Relaxed structures: GaSe on WSe2

In the stack, the two sheets are strained by up to about 3% to share a cell.

The stack (Ga6Se14W4), relaxed in r2SCAN+rVV10:
24
Lattice="6.5532 0 0 -3.2766 5.6753 0 0 0 25.7038" pbc="T T F"
Se 0 1.891 6.988
Se 3.276 1.891 6.989
Se -1.639 4.728 6.988
Se 1.637 4.729 6.988
W 3.274 0 8.666
W 1.64 2.838 8.665
W 4.915 2.836 8.665
W 3.276 5.674 8.664
Se 0.005 1.89 10.338
Se 3.277 1.892 10.349
Se -1.641 4.725 10.346
Se 1.633 4.733 10.342
Se 2.496 0.172 13.951
Se -0.789 2.062 13.958
Se 2.497 3.949 13.954
Ga 0.312 0.17 15.106
Ga 3.587 2.062 15.11
Ga 0.311 3.955 15.106
Ga 0.312 0.172 17.544
Ga 3.588 2.063 17.544
Ga 0.312 3.955 17.544
Se 2.494 0.17 18.695
Se -0.782 2.062 18.694
Se 2.495 3.954 18.694
